Relaxed structures: P-6m2 WC(10-10) on I4/mmm Pt2Si(101)

5 cells of WC(10-10) on 3 of Pt2Si(101), with [1-213] along [11-1]; the film is strained by +2.3% and +0.2% in the plane and −0.6% along its normal. The learned potential PET-MAD placed the film on the substrate, for up to three pairs of terminations. DFT then relaxed up to 6 Å on each side of the interface, with the rest of the substrate held and the rest of the film rigid, and the same atoms of each slab alone.

The interface (25 C, 24 Pt, 12 Si and 25 W atoms), relaxed in r2SCAN+rVV10:
86
Lattice="-1.9689 3.5694 0 -9.8447 -3.5694 0 0 0 38.4" pbc="T T F"
Pt -7.878 -1.983 7.377
Pt -5.91 1.586 7.377
Pt -1.972 1.586 7.377
Si -9.846 -3.193 7.856
Si -7.877 0.376 7.856
Si -3.939 0.376 7.856
Pt -9.846 -0.781 8.817
Pt -5.909 -0.781 8.817
Pt -3.94 2.788 8.817
Pt -9.845 -3.152 10.393
Pt -7.876 0.417 10.393
Pt -3.939 0.418 10.393
Si -9.845 -0.802 11.225
Si -5.907 -0.802 11.225
Si -3.938 2.768 11.225
Pt -7.876 -2.017 12.03
Pt -5.907 1.553 12.03
Pt -1.969 1.553 12.03
Pt -9.845 -0.931 13.672
Pt -5.907 -0.931 13.672
Pt -3.938 2.639 13.672
Si -7.9 -2.171 14.49
Si -5.91 1.415 14.459
Si -1.943 1.422 14.521
Pt -9.874 -3.409 15.337
Pt -7.885 0.171 15.291
Pt -3.908 0.218 15.28
Pt -7.913 -2.262 16.928
Pt -5.912 1.358 16.863
Pt -1.931 1.332 17.044
Si -3.922 0.095 17.707
Si -7.863 0.186 17.727
Si -9.851 -3.466 17.861
Pt -5.893 -1.014 18.478
Pt -9.731 -1 18.679
Pt -4.041 2.319 18.701
C -9.934 -2.353 20.388
C -3.533 -0.995 20.405
C -6.364 -0.302 20.374
C -9.168 0.363 20.412
C -2.882 1.911 20.429
W -8.165 -1.347 21.098
W -10.918 -0.622 21.126
W -1.854 0.097 21.122
W -4.6 0.802 21.096
W -7.369 1.512 21.058
C -6.763 -1.712 22.759
C -9.533 -0.988 22.783
C -3.239 0.444 22.773
C -5.986 1.145 22.75
C -2.455 3.312 22.79
W -8.547 -2.769 23.601
W -5.007 -0.643 23.59
W -7.76 0.075 23.588
W -1.464 1.524 23.609
W -4.222 2.228 23.599
C -9.927 -2.415 25.268
C -3.627 -0.987 25.268
C -6.383 -0.273 25.268
C -9.14 0.441 25.268
C -2.839 1.869 25.268
W -8.156 -1.344 26.097
W -10.913 -0.63 26.097
W -1.856 0.084 26.097
W -4.612 0.797 26.097
W -7.369 1.511 26.097
C -6.781 -1.7 27.764
C -9.537 -0.986 27.764
C -3.237 0.441 27.764
C -5.993 1.155 27.764
C -2.449 3.297 27.764
W -8.551 -2.772 28.61
W -5.007 -0.63 28.61
W -7.764 0.084 28.61
W -1.463 1.512 28.61
W -4.22 2.225 28.61
C -9.931 -2.415 30.314
C -3.63 -0.988 30.314
C -6.387 -0.274 30.314
C -9.143 0.44 30.314
C -2.843 1.868 30.314
W -8.158 -1.346 31.012
W -10.914 -0.632 31.012
W -1.857 0.082 31.012
W -4.614 0.796 31.012
W -7.37 1.51 31.012

The strained slab of P-6m2 WC(10-10) alone (25 C and 25 W atoms), relaxed in r2SCAN+rVV10:
50
Lattice="-1.9689 3.5694 0 -9.8447 -3.5694 0 0 0 24" pbc="T T F"
C -9.941 -2.387 6.738
C -3.64 -0.959 6.738
C -6.397 -0.246 6.738
C -9.153 0.468 6.738
C -2.853 1.896 6.738
W -8.169 -1.316 7.324
W -10.925 -0.602 7.324
W -1.868 0.112 7.324
W -4.625 0.825 7.324
W -7.381 1.539 7.324
C -6.79 -1.673 9.033
C -9.547 -0.959 9.033
C -3.246 0.469 9.033
C -6.003 1.183 9.033
C -2.459 3.324 9.033
W -8.562 -2.744 9.845
W -5.018 -0.602 9.845
W -7.775 0.112 9.845
W -1.474 1.539 9.845
W -4.231 2.253 9.845
C -9.94 -2.387 11.516
C -3.64 -0.959 11.516
C -6.396 -0.245 11.516
C -9.153 0.469 11.516
C -2.852 1.897 11.516
W -8.169 -1.316 12.344
W -10.926 -0.602 12.344
W -1.869 0.111 12.344
W -4.625 0.825 12.344
W -7.382 1.539 12.344
C -6.794 -1.672 14.012
C -9.55 -0.959 14.012
C -3.25 0.469 14.012
C -6.006 1.183 14.012
C -2.462 3.325 14.012
W -8.564 -2.744 14.858
W -5.02 -0.602 14.858
W -7.777 0.112 14.858
W -1.476 1.54 14.858
W -4.233 2.253 14.858
C -9.944 -2.387 16.562
C -3.643 -0.96 16.562
C -6.4 -0.246 16.562
C -9.156 0.468 16.562
C -2.856 1.896 16.562
W -8.171 -1.318 17.26
W -10.927 -0.604 17.26
W -1.87 0.11 17.26
W -4.627 0.824 17.26
W -7.383 1.538 17.26
